Relaxed structures from a DFT study of these cases:
- W in place of one Cu atom in the top plane of the Cu(100) surface
- W in place of one Cu atom 1.8 Å below the Cu(100) surface
- W in place of one Cu atom 3.6 Å below the Cu(100) surface
- W in place of one Cu atom 5.4 Å below the Cu(100) surface

They can include metastable forms, forms that only their symmetry keeps from distorting, and reference structures, such as a clean host or a free molecule. Many lattices were held, and may come from another functional. Learned potentials proposed many of the starting structures, and made any amorphous part.

A slab (62 Cu and 1 W atoms), relaxed in rev-vdW-DF2 with the first 18 atoms held:
63
Lattice="7.6515 0 0 0 7.6515 0 0 0 24.3" pbc="T T F"
Cu 1.275 1.275 5.5
Cu 3.826 1.275 5.5
Cu 6.376 1.275 5.5
Cu 1.275 3.826 5.5
Cu 3.826 3.826 5.5
Cu 6.376 3.826 5.5
Cu 1.275 6.376 5.5
Cu 3.826 6.376 5.5
Cu 6.376 6.376 5.5
Cu 0 0 7.303
Cu 2.55 0 7.303
Cu 5.101 0 7.303
Cu 0 2.55 7.303
Cu 2.55 2.55 7.303
Cu 5.101 2.55 7.303
Cu 0 5.101 7.303
Cu 2.55 5.101 7.303
Cu 5.101 5.101 7.303
Cu 1.273 1.273 9.112
Cu 3.828 1.273 9.112
Cu 6.376 1.276 9.115
Cu 1.273 3.828 9.112
Cu 3.828 3.828 9.112
Cu 6.376 3.825 9.115
Cu 1.276 6.376 9.115
Cu 3.825 6.376 9.115
Cu 6.376 6.376 9.11
Cu 0.001 0.001 10.927
Cu 5.101 0.001 10.927
Cu 2.55 2.55 10.901
Cu 5.102 2.55 10.924
Cu 7.651 2.55 10.924
Cu 0.001 5.101 10.927
Cu 2.55 5.102 10.924
Cu 5.101 5.101 10.927
Cu 2.55 7.651 10.924
Cu 1.286 1.287 12.726
Cu 3.815 1.287 12.727
Cu 6.377 1.28 12.732
Cu 1.287 3.815 12.727
Cu 3.814 3.815 12.727
Cu 6.376 3.822 12.733
Cu 1.28 6.377 12.732
Cu 3.822 6.376 12.733
Cu 6.376 6.376 12.725
Cu 0.011 0.011 14.523
Cu 2.55 0.009 14.547
Cu 5.093 0.011 14.522
Cu 0.008 2.55 14.547
Cu 5.099 2.55 14.547
Cu 0.011 5.093 14.522
Cu 2.55 5.099 14.547
Cu 5.093 5.093 14.522
Cu 2.552 2.553 14.58
Cu 1.268 1.268 16.335
Cu 3.84 1.268 16.333
Cu 6.379 1.289 16.338
Cu 1.267 3.841 16.333
Cu 3.84 3.841 16.333
Cu 6.378 3.811 16.336
Cu 1.289 6.379 16.337
Cu 3.811 6.379 16.336
W 6.377 6.376 16.328

A slab (62 Cu and 1 W atoms), relaxed in rev-vdW-DF2 with the first 18 atoms held:
63
Lattice="7.6515 0 0 0 7.6515 0 0 0 24.3" pbc="T T F"
Cu 1.275 1.275 5.5
Cu 3.826 1.275 5.5
Cu 6.376 1.275 5.5
Cu 1.275 3.826 5.5
Cu 3.826 3.826 5.5
Cu 6.376 3.826 5.5
Cu 1.275 6.376 5.5
Cu 3.826 6.376 5.5
Cu 6.376 6.376 5.5
Cu 0 0 7.303
Cu 2.55 0 7.303
Cu 5.101 0 7.303
Cu 0 2.55 7.303
Cu 2.55 2.55 7.303
Cu 5.101 2.55 7.303
Cu 0 5.101 7.303
Cu 2.55 5.101 7.303
Cu 5.101 5.101 7.303
Cu 1.275 1.276 9.112
Cu 3.826 1.272 9.105
Cu 6.377 1.276 9.112
Cu 1.275 3.824 9.112
Cu 3.826 3.829 9.105
Cu 6.377 3.824 9.112
Cu 1.27 6.376 9.119
Cu 3.826 6.376 9.112
Cu 6.381 6.376 9.119
Cu 0 0.02 10.931
Cu 2.557 0.01 10.92
Cu 5.094 0.01 10.92
Cu 0 2.549 10.918
Cu 2.563 2.549 10.911
Cu 5.089 2.549 10.911
Cu 0 5.081 10.931
Cu 2.557 5.091 10.92
Cu 5.094 5.091 10.92
Cu 1.298 1.314 12.733
Cu 6.354 1.314 12.733
Cu 1.297 3.783 12.733
Cu 6.354 3.783 12.733
Cu 1.298 6.375 12.675
Cu 3.826 6.374 12.726
Cu 6.354 6.375 12.675
Cu 3.826 1.297 12.761
Cu 3.826 3.799 12.761
Cu 0 0.017 14.366
Cu 0 5.082 14.366
Cu 2.545 5.116 14.505
Cu 5.106 5.116 14.505
Cu 2.546 7.631 14.506
Cu 5.106 7.631 14.506
Cu 0 2.549 14.69
Cu 2.552 2.548 14.686
Cu 5.1 2.548 14.686
Cu 1.274 1.031 16.371
Cu 6.378 1.03 16.371
Cu 3.826 1.065 16.353
Cu 3.826 4.033 16.353
Cu 1.274 4.065 16.371
Cu 6.378 4.066 16.37
W 0.001 6.374 16.439
Cu 2.547 6.373 16.692
Cu 5.105 6.373 16.692

A slab (62 Cu and 1 W atoms), relaxed in rev-vdW-DF2 with the first 18 atoms held:
63
Lattice="7.6515 0 0 0 7.6515 0 0 0 24.3" pbc="T T F"
Cu 1.275 1.275 5.5
Cu 3.826 1.275 5.5
Cu 6.376 1.275 5.5
Cu 1.275 3.826 5.5
Cu 3.826 3.826 5.5
Cu 6.376 3.826 5.5
Cu 1.275 6.376 5.5
Cu 3.826 6.376 5.5
Cu 6.376 6.376 5.5
Cu 0 0 7.303
Cu 2.55 0 7.303
Cu 5.101 0 7.303
Cu 0 2.55 7.303
Cu 2.55 2.55 7.303
Cu 5.101 2.55 7.303
Cu 0 5.101 7.303
Cu 2.55 5.101 7.303
Cu 5.101 5.101 7.303
Cu 1.275 1.275 9.115
Cu 3.826 1.276 9.118
Cu 6.377 1.275 9.115
Cu 1.275 3.826 9.118
Cu 3.826 3.826 9.097
Cu 6.376 3.826 9.118
Cu 1.275 6.377 9.115
Cu 3.826 6.376 9.118
Cu 6.377 6.377 9.115
Cu 0 0 10.929
Cu 2.55 0 10.93
Cu 5.101 0 10.93
Cu 0 2.55 10.93
Cu 2.555 2.555 10.916
Cu 5.096 2.555 10.916
Cu 0 5.102 10.93
Cu 2.555 5.097 10.916
Cu 5.097 5.097 10.916
Cu 1.293 1.293 12.736
Cu 3.826 1.282 12.744
Cu 6.359 1.293 12.736
Cu 1.282 3.826 12.744
Cu 3.825 3.826 12.737
Cu 6.369 3.826 12.744
Cu 1.293 6.359 12.736
Cu 3.826 6.37 12.744
Cu 6.359 6.359 12.736
W 0 0 14.619
Cu 2.568 0.001 14.562
Cu 5.084 0.001 14.563
Cu 2.557 2.559 14.575
Cu 5.093 2.558 14.575
Cu 7.651 2.568 14.563
Cu 0 5.084 14.562
Cu 2.558 5.094 14.575
Cu 5.093 5.094 14.575
Cu 3.825 1.282 16.335
Cu 1.281 3.827 16.335
Cu 6.37 3.826 16.335
Cu 3.827 6.371 16.335
Cu 1.295 1.296 16.396
Cu 6.356 1.295 16.395
Cu 3.825 3.827 16.36
Cu 1.296 6.357 16.396
Cu 6.357 6.356 16.396

A slab (62 Cu and 1 W atoms), relaxed in rev-vdW-DF2 with the first 18 atoms held:
63
Lattice="7.6515 0 0 0 7.6515 0 0 0 24.3" pbc="T T F"
Cu 1.275 1.275 5.5
Cu 3.826 1.275 5.5
Cu 6.376 1.275 5.5
Cu 1.275 3.826 5.5
Cu 3.826 3.826 5.5
Cu 6.376 3.826 5.5
Cu 1.275 6.376 5.5
Cu 3.826 6.376 5.5
Cu 6.376 6.376 5.5
Cu 0 0 7.303
Cu 2.55 0 7.303
Cu 5.101 0 7.303
Cu 0 2.55 7.303
Cu 2.55 2.55 7.303
Cu 5.101 2.55 7.303
Cu 0 5.101 7.303
Cu 2.55 5.101 7.303
Cu 5.101 5.101 7.303
Cu 1.275 1.275 9.116
Cu 3.827 1.276 9.112
Cu 6.374 1.275 9.111
Cu 1.275 3.827 9.112
Cu 3.836 3.836 9.111
Cu 6.366 3.836 9.11
Cu 1.275 6.374 9.111
Cu 3.836 6.366 9.11
Cu 6.366 6.366 9.11
Cu 2.57 2.57 10.91
Cu 5.1 2.551 10.938
Cu 7.627 2.57 10.909
Cu 2.551 5.1 10.938
Cu 7.65 5.1 10.938
Cu 2.57 7.628 10.909
Cu 5.1 7.65 10.938
Cu 7.628 7.628 10.909
Cu 5.101 5.101 10.95
W 1.273 1.273 12.717
Cu 3.844 1.274 12.772
Cu 6.355 1.274 12.772
Cu 1.274 3.845 12.772
Cu 3.825 3.825 12.771
Cu 6.374 3.825 12.771
Cu 1.274 6.355 12.772
Cu 3.825 6.375 12.771
Cu 6.375 6.375 12.771
Cu 5.1 0.004 14.601
Cu 5.1 2.545 14.6
Cu 2.556 2.557 14.61
Cu 7.641 2.556 14.611
Cu 0.004 5.1 14.601
Cu 2.545 5.1 14.6
Cu 5.101 5.101 14.594
Cu 2.556 7.641 14.611
Cu 7.641 7.641 14.612
Cu 1.274 1.274 16.379
Cu 3.813 1.276 16.371
Cu 6.382 1.275 16.373
Cu 1.275 3.814 16.371
Cu 3.828 3.828 16.357
Cu 6.372 3.828 16.359
Cu 1.276 6.383 16.373
Cu 3.828 6.372 16.359
Cu 6.372 6.372 16.361

A slab (62 Cu and 1 W atoms), relaxed in rev-vdW-DF2 with the first 18 atoms held:
63
Lattice="7.6515 0 0 0 7.6515 0 0 0 24.3" pbc="T T F"
Cu 1.275 1.275 5.5
Cu 3.826 1.275 5.5
Cu 6.376 1.275 5.5
Cu 1.275 3.826 5.5
Cu 3.826 3.826 5.5
Cu 6.376 3.826 5.5
Cu 1.275 6.376 5.5
Cu 3.826 6.376 5.5
Cu 6.376 6.376 5.5
Cu 0 0 7.303
Cu 2.55 0 7.303
Cu 5.101 0 7.303
Cu 0 2.55 7.303
Cu 2.55 2.55 7.303
Cu 5.101 2.55 7.303
Cu 0 5.101 7.303
Cu 2.55 5.101 7.303
Cu 5.101 5.101 7.303
Cu 1.29 1.29 9.108
Cu 3.826 1.279 9.126
Cu 6.362 1.29 9.108
Cu 1.279 3.826 9.126
Cu 3.826 3.826 9.118
Cu 6.373 3.826 9.126
Cu 1.29 6.362 9.108
Cu 3.826 6.373 9.126
Cu 6.362 6.362 9.108
Cu 2.555 2.555 10.949
Cu 5.097 2.555 10.949
Cu 2.555 5.097 10.949
Cu 5.097 5.097 10.949
W 0 0 10.956
Cu 2.57 0 10.951
Cu 5.081 0 10.951
Cu 0 2.57 10.951
Cu 0 5.081 10.951
Cu 1.292 1.293 12.797
Cu 3.826 1.281 12.773
Cu 6.359 1.293 12.797
Cu 1.281 3.826 12.773
Cu 3.826 3.826 12.778
Cu 6.371 3.826 12.773
Cu 1.292 6.359 12.797
Cu 3.826 6.371 12.773
Cu 6.359 6.359 12.797
Cu 0 0 14.592
Cu 2.558 0 14.599
Cu 5.093 0 14.599
Cu 0 2.559 14.599
Cu 2.557 2.557 14.604
Cu 5.094 2.557 14.604
Cu 0 5.093 14.599
Cu 2.557 5.095 14.604
Cu 5.095 5.095 14.604
Cu 1.275 1.276 16.346
Cu 6.376 1.276 16.346
Cu 1.276 6.377 16.346
Cu 6.376 6.376 16.346
Cu 3.825 1.281 16.355
Cu 1.281 3.827 16.355
Cu 3.826 3.826 16.386
Cu 6.37 3.826 16.355
Cu 3.826 6.37 16.355
